Relaxed structures: Pm-3m ScAl3(110) on Pm-3m Ca3PN(110)

4 cells of ScAl3(110) on 3 of Ca3PN(110), with [001] along [1-11]; the film is strained by −0.3% and −0.3% in the plane and +0.5% along its normal. The learned potential PET-MAD placed the film on the substrate, for up to three pairs of terminations. DFT then relaxed up to 6 Å on each side of the interface, with the rest of the substrate held and the rest of the film rigid, and the same atoms of each slab alone.

The interface (48 Al, 63 Ca, 21 N, 21 P and 16 Sc atoms), relaxed in r2SCAN+rVV10:
169
Lattice="4.6974 6.6432 0 -9.3948 6.6432 0 0 0 48" pbc="T T F"
Ca -7.052 5.434 7.109
Ca -2.354 5.434 7.109
Ca 2.343 5.434 7.109
Ca -0.003 3.083 8.144
Ca -4.7 9.726 8.144
Ca -0.003 9.726 8.144
N -2.353 3.471 8.17
N 2.345 3.471 8.17
N -2.353 10.114 8.17
P -4.705 6.525 8.455
P -0.007 6.525 8.455
P -4.705 13.168 8.455
Ca -7.046 8.063 9.632
Ca -2.349 8.063 9.632
Ca 2.348 8.064 9.632
Ca -2.349 4.696 10.136
Ca 2.348 4.696 10.136
Ca -2.349 11.339 10.136
Ca 0 0.044 11.536
N -7.048 6.624 11.525
N -2.351 6.624 11.525
N 2.346 6.624 11.525
Ca -4.698 6.687 11.536
Ca 0 6.687 11.536
P -0.007 3.273 11.599
P -4.704 9.916 11.599
P -0.007 9.916 11.599
Ca -2.349 1.661 13.18
Ca -7.046 4.982 13.18
Ca -2.349 4.982 13.18
Ca 2.349 4.982 13.18
Ca -7.046 8.304 13.18
Ca -2.349 8.304 13.18
P 0 0 14.84
Ca -4.697 3.322 14.84
N -2.349 3.322 14.84
Ca 0 3.322 14.84
N 2.349 3.322 14.84
P -4.697 6.643 14.84
P 0 6.643 14.84
Ca -4.697 9.965 14.84
N -2.349 9.965 14.84
Ca -2.349 1.661 16.501
Ca -7.046 4.982 16.501
Ca -2.349 4.982 16.501
Ca 2.349 4.982 16.501
Ca -7.046 8.304 16.501
Ca -2.349 8.304 16.501
Ca 0 0 18.162
P -4.697 3.322 18.162
P 0 3.322 18.162
N -7.046 6.643 18.162
Ca -4.697 6.643 18.162
N -2.349 6.643 18.162
Ca 0 6.643 18.162
N 2.349 6.643 18.162
P -4.697 9.965 18.162
Ca -2.349 1.661 19.823
Ca -7.046 4.982 19.823
Ca -2.349 4.982 19.823
Ca 2.349 4.982 19.823
Ca -7.046 8.304 19.823
Ca -2.349 8.304 19.823
P 0 0 21.483
Ca -4.697 3.322 21.483
N -2.349 3.322 21.483
Ca 0 3.322 21.483
N 2.349 3.322 21.483
P -4.697 6.643 21.483
P 0 6.643 21.483
Ca -4.697 9.965 21.483
N -2.349 9.965 21.483
Ca -2.349 1.661 23.144
Ca -7.046 4.982 23.144
Ca -2.349 4.982 23.144
Ca 2.349 4.982 23.144
Ca -7.046 8.304 23.144
Ca -2.349 8.304 23.144
Ca 0.007 0.175 24.678
P -4.609 9.913 24.71
P -0.103 9.854 24.71
P -0.023 3.316 24.771
N -7.071 6.628 24.821
N 2.39 6.61 24.848
Ca -4.727 6.854 24.784
Ca 0.033 6.484 24.89
N -2.373 6.586 24.859
Ca -2.842 4.75 26.229
Ca -2.328 11.427 26.206
Ca 2.868 4.805 26.365
Ca -2.122 8.236 26.501
Ca -7.192 8.108 26.694
Ca 2.38 8.16 26.673
P -4.932 6.25 27.729
P -0.065 0.067 27.771
Ca 0.018 3.84 27.791
P 0.168 6.806 27.949
N 2.41 3.444 28.215
N -2.3 3.683 28.291
N -2.415 9.603 28.512
Ca -4.742 9.028 28.598
Ca -0.007 9.853 28.605
Ca -2.333 6.03 29.094
Ca -2.729 11.881 29.174
Ca 2.6 5.638 29.568
Al 1.879 2.852 29.877
Al -0.074 1.224 30.017
Al -2.053 3.095 30.04
Al -2.282 9.084 30.416
Al 0.088 7.262 30.609
Al -4.682 5.666 30.875
Al -6.868 7.315 31.137
Al -4.548 10.581 31.157
Al 0.169 9.713 31.934
Sc 0.21 4.688 32.091
Al -2.151 6.412 32.086
Sc 2.522 7.99 32.2
Al -4.506 13.003 32.206
Sc -4.456 8.077 32.334
Al -6.806 9.777 32.352
Sc -2.133 11.396 32.416
Al -2.126 3.882 33.584
Al 0.204 7.19 33.629
Al -2.092 8.853 33.635
Al 0.186 2.241 33.651
Al -4.475 5.57 33.694
Al 2.534 5.555 33.667
Al -6.844 7.261 33.791
Al -4.469 10.529 33.798
Al 0.182 4.715 35.085
Sc -2.133 6.378 35.095
Al 2.548 8.059 35.102
Sc 0.223 9.704 35.064
Al -4.479 8.054 35.16
Sc -6.855 9.734 35.194
Al -2.123 11.377 35.177
Sc -4.51 13.043 35.152
Al 0.211 2.235 36.607
Al -2.151 3.906 36.61
Al -4.486 5.556 36.607
Al 2.56 5.557 36.607
Al -6.848 7.227 36.61
Al 0.198 7.227 36.61
Al -2.137 8.878 36.607
Al -4.499 10.549 36.61
Sc 0.204 4.732 37.99
Sc -4.494 8.053 37.99
Sc 2.552 8.053 37.99
Sc -2.145 11.375 37.99
Al -2.144 6.392 38.064
Al -6.842 9.713 38.064
Al 0.204 9.713 38.064
Al -4.493 13.035 38.064
Al 0.195 2.247 39.548
Al -2.134 3.894 39.546
Al -4.503 5.569 39.548
Al 2.543 5.569 39.548
Al -6.831 7.216 39.546
Al 0.215 7.216 39.546
Al -2.154 8.89 39.548
Al -4.482 10.537 39.546
Al 0.204 4.732 40.925
Al -4.493 8.054 40.925
Al 2.553 8.054 40.925
Al -2.145 11.375 40.925
Sc -2.147 6.393 40.966
Sc -6.844 9.714 40.966
Sc 0.202 9.714 40.966
Sc -4.496 13.036 40.966

The strained slab of Pm-3m ScAl3(110) alone (48 Al and 16 Sc atoms), relaxed in r2SCAN+rVV10:
64
Lattice="4.6974 6.6432 0 -9.3948 6.6432 0 0 0 24" pbc="T T F"
Al 0.247 2.211 6.957
Al -2.195 3.938 6.956
Al -4.451 5.533 6.957
Al 2.596 5.533 6.957
Al -6.892 7.259 6.956
Al 0.154 7.26 6.956
Al -2.102 8.855 6.957
Al -4.543 10.581 6.956
Al -2.148 6.396 8.161
Al -6.846 9.717 8.161
Al 0.2 9.717 8.161
Al -4.497 13.039 8.161
Sc 0.201 4.735 8.369
Sc -4.497 8.057 8.369
Sc 2.549 8.057 8.369
Sc -2.148 11.379 8.369
Al 0.217 2.233 9.761
Al -2.164 3.917 9.761
Al -4.48 5.554 9.761
Al 2.566 5.554 9.761
Al -6.862 7.238 9.761
Al 0.184 7.238 9.761
Al -2.132 8.876 9.761
Al -4.513 10.56 9.761
Al 0.201 4.735 11.209
Sc -2.148 6.396 11.229
Al -4.497 8.057 11.209
Al 2.549 8.057 11.209
Sc -6.845 9.717 11.229
Sc 0.201 9.718 11.229
Al -2.148 11.379 11.209
Sc -4.496 13.039 11.229
Al 0.207 2.239 12.693
Al -2.155 3.91 12.697
Al -4.49 5.561 12.693
Al 2.556 5.561 12.693
Al -6.852 7.231 12.697
Al 0.194 7.231 12.697
Al -2.141 8.882 12.693
Al -4.503 10.553 12.697
Sc 0.2 4.736 14.076
Sc -4.498 8.058 14.076
Sc 2.549 8.058 14.076
Sc -2.149 11.379 14.076
Al -2.148 6.396 14.151
Al -6.846 9.718 14.151
Al 0.2 9.718 14.151
Al -4.497 13.039 14.151
Al 0.191 2.251 15.634
Al -2.138 3.898 15.633
Al -4.507 5.573 15.634
Al 2.54 5.573 15.634
Al -6.835 7.22 15.633
Al 0.211 7.22 15.633
Al -2.158 8.895 15.634
Al -4.486 10.542 15.633
Al 0.2 4.736 17.012
Al -4.497 8.058 17.012
Al 2.549 8.058 17.012
Al -2.149 11.379 17.012
Sc -2.151 6.397 17.052
Sc -6.848 9.718 17.052
Sc 0.198 9.718 17.052
Sc -4.5 13.04 17.052

The interface (48 Al, 63 Ca, 21 N, 21 P and 16 Sc atoms), relaxed in r2SCAN+rVV10:
169
Lattice="4.6974 6.6432 0 -9.3948 6.6432 0 0 0 48" pbc="T T F"
Ca -7.052 5.434 6.85
Ca -2.354 5.434 6.85
Ca 2.343 5.434 6.85
Ca -0.003 3.083 7.885
N -2.353 3.471 7.91
N 2.345 3.471 7.91
Ca -4.7 9.726 7.885
Ca -0.003 9.726 7.885
N -2.353 10.114 7.91
P -4.705 6.525 8.196
P -0.007 6.525 8.196
P -4.705 13.168 8.196
Ca -7.046 8.063 9.373
Ca -2.349 8.063 9.373
Ca 2.348 8.064 9.373
Ca -2.349 4.696 9.877
Ca 2.348 4.696 9.877
Ca -2.349 11.339 9.877
Ca 0 0.044 11.277
P -0.007 3.273 11.339
N -7.048 6.624 11.266
N -2.351 6.624 11.266
N 2.346 6.624 11.266
Ca -4.698 6.687 11.277
Ca 0 6.687 11.277
P -4.704 9.916 11.339
P -0.007 9.916 11.339
Ca -2.349 1.661 12.921
Ca -7.046 4.982 12.921
Ca -2.349 4.982 12.921
Ca 2.349 4.982 12.921
Ca -7.046 8.304 12.921
Ca -2.349 8.304 12.921
P 0 0 14.581
Ca -4.697 3.322 14.581
N -2.349 3.322 14.581
Ca 0 3.322 14.581
N 2.349 3.322 14.581
P -4.697 6.643 14.581
P 0 6.643 14.581
Ca -4.697 9.965 14.581
N -2.349 9.965 14.581
Ca -2.349 1.661 16.242
Ca -7.046 4.982 16.242
Ca -2.349 4.982 16.242
Ca 2.349 4.982 16.242
Ca -7.046 8.304 16.242
Ca -2.349 8.304 16.242
Ca 0 0 17.903
P -4.697 3.322 17.903
P 0 3.322 17.903
N -7.046 6.643 17.903
Ca -4.697 6.643 17.903
N -2.349 6.643 17.903
Ca 0 6.643 17.903
N 2.349 6.643 17.903
P -4.697 9.965 17.903
Ca -2.349 1.661 19.564
Ca -7.046 4.982 19.564
Ca -2.349 4.982 19.564
Ca 2.349 4.982 19.564
Ca -7.046 8.304 19.564
Ca -2.349 8.304 19.564
P 0 0 21.224
Ca -4.697 3.322 21.224
N -2.349 3.322 21.224
Ca 0 3.322 21.224
N 2.349 3.322 21.224
P -4.697 6.643 21.224
P 0 6.643 21.224
Ca -4.697 9.965 21.224
N -2.349 9.965 21.224
Ca -2.349 1.661 22.885
Ca -7.046 4.982 22.885
Ca -2.349 4.982 22.885
Ca 2.349 4.982 22.885
Ca -7.046 8.304 22.885
Ca -2.349 8.304 22.885
P -4.7 9.938 24.181
Ca 0.009 6.601 24.367
Ca -4.71 12.977 24.442
N -7.057 6.651 24.512
P -4.565 3.29 24.566
P -0.118 3.434 24.561
N 2.307 6.654 24.574
Ca -4.713 6.917 24.597
N -2.33 6.643 24.663
Ca -2.212 1.699 26.145
Ca -2.379 4.949 26.187
Ca -7.581 8.218 26.229
Ca -6.728 5.092 26.311
Ca 2.117 5.068 26.331
Ca -1.861 8.364 26.253
Ca -4.661 9.903 26.979
P -4.733 12.88 27.294
P -5.137 7.069 27.695
N -7.109 9.87 27.82
N -2.416 9.992 27.79
P -0.011 6.699 28.027
Ca 0.12 3.84 28.637
N -2.205 3.088 28.743
Ca -0.17 9.656 28.734
Ca 2.978 7.319 29.16
Ca -2.932 6.672 29.293
Sc -6.48 8.868 29.289
Ca -3.294 11.227 29.462
Sc -2.157 3.366 30.776
Sc 0.213 6.696 30.932
Al 0.441 1.729 31.208
Al 2.639 4.907 31.181
Al -4.528 4.932 31.316
Sc -6.68 6.689 31.341
Al -2.011 8.565 31.35
Al 2.643 7.496 32.441
Al 0.269 4.192 32.463
Al -2.093 5.868 32.476
Al -4.351 7.626 32.497
Al -4.428 12.45 32.505
Al -6.661 9.216 32.556
Al 0.316 9.173 32.569
Al -2.127 10.867 32.66
Al -2.052 3.372 33.964
Al 0.279 6.677 33.95
Al -4.413 10.017 34.016
Sc 0.294 1.708 34.073
Sc 2.632 5.038 34.085
Sc -4.405 5.05 34.117
Al -6.747 6.716 34.105
Sc -2.054 8.354 34.135
Al 0.272 4.204 35.437
Al 2.628 7.54 35.433
Al -2.046 5.846 35.45
Al -4.412 7.543 35.477
Al -6.756 9.196 35.473
Al 0.318 9.179 35.452
Al -2.068 10.851 35.49
Al -4.405 12.5 35.458
Al 0.291 1.712 36.935
Sc -2.058 3.374 36.949
Al -4.406 5.033 36.935
Al 2.64 5.033 36.935
Sc -6.755 6.696 36.949
Sc 0.291 6.696 36.949
Al -2.057 8.355 36.935
Sc -4.407 10.017 36.949
Al 0.278 4.213 38.407
Al -2.045 5.857 38.403
Al -4.42 7.535 38.407
Al 2.627 7.535 38.407
Al -6.743 9.178 38.403
Al 0.303 9.178 38.403
Al -2.071 10.857 38.407
Al -4.394 12.5 38.403
Sc 0.291 1.712 39.791
Sc -4.407 5.034 39.791
Sc 2.64 5.034 39.791
Sc -2.058 8.355 39.791
Al -2.058 3.373 40.02
Al -6.755 6.694 40.02
Al 0.291 6.695 40.02
Al -4.406 10.016 40.02
Al 0.243 4.239 41.225
Al -2.005 5.829 41.224
Al -4.454 7.561 41.225
Al 2.592 7.561 41.225
Al -6.703 9.151 41.224
Al 0.344 9.151 41.224
Al -2.106 10.882 41.225
Al -4.354 12.472 41.224

The strained slab of Pm-3m ScAl3(110) alone (48 Al and 16 Sc atoms), relaxed in r2SCAN+rVV10:
64
Lattice="4.6974 6.6432 0 -9.3948 6.6432 0 0 0 24" pbc="T T F"
Al 0.225 1.712 6.976
Sc -2.124 3.373 6.965
Al -4.473 5.033 6.976
Al 2.573 5.033 6.976
Sc -6.821 6.694 6.965
Sc 0.225 6.694 6.965
Al -2.124 8.355 6.976
Sc -4.472 10.016 6.965
Al 0.229 4.2 8.371
Al -2.127 5.866 8.37
Al -4.468 7.522 8.371
Al 2.578 7.522 8.371
Al -6.825 9.188 8.37
Al 0.221 9.188 8.37
Al -2.12 10.843 8.371
Al -4.476 12.509 8.37
Sc 0.226 1.711 9.902
Al -2.123 3.372 9.858
Sc -4.472 5.033 9.902
Sc 2.575 5.033 9.902
Al -6.82 6.693 9.858
Al 0.226 6.693 9.858
Sc -2.123 8.354 9.902
Al -4.472 10.015 9.858
Al 0.215 4.21 11.285
Al -2.111 5.854 11.284
Al -4.483 7.532 11.285
Al 2.563 7.532 11.285
Al -6.808 9.176 11.284
Al 0.238 9.176 11.284
Al -2.134 10.853 11.285
Al -4.459 12.497 11.284
Al 0.227 1.709 12.76
Sc -2.122 3.371 12.773
Al -4.47 5.03 12.76
Al 2.576 5.031 12.76
Sc -6.819 6.693 12.773
Sc 0.227 6.693 12.773
Al -2.121 8.352 12.76
Sc -4.471 10.015 12.773
Al 0.214 4.211 14.232
Al -2.109 5.854 14.227
Al -4.484 7.532 14.232
Al 2.563 7.532 14.232
Al -6.807 9.176 14.227
Al 0.24 9.176 14.227
Al -2.135 10.854 14.232
Al -4.458 12.497 14.227
Sc 0.227 1.71 15.616
Sc -4.471 5.031 15.616
Sc 2.576 5.031 15.616
Sc -2.122 8.353 15.616
Al -2.122 3.37 15.844
Al -6.819 6.692 15.844
Al 0.227 6.692 15.844
Al -4.47 10.014 15.844
Al 0.179 4.236 17.05
Al -2.069 5.827 17.048
Al -4.518 7.558 17.05
Al 2.528 7.558 17.05
Al -6.766 9.148 17.048
Al 0.28 9.148 17.048
Al -2.169 10.88 17.05
Al -4.418 12.47 17.048
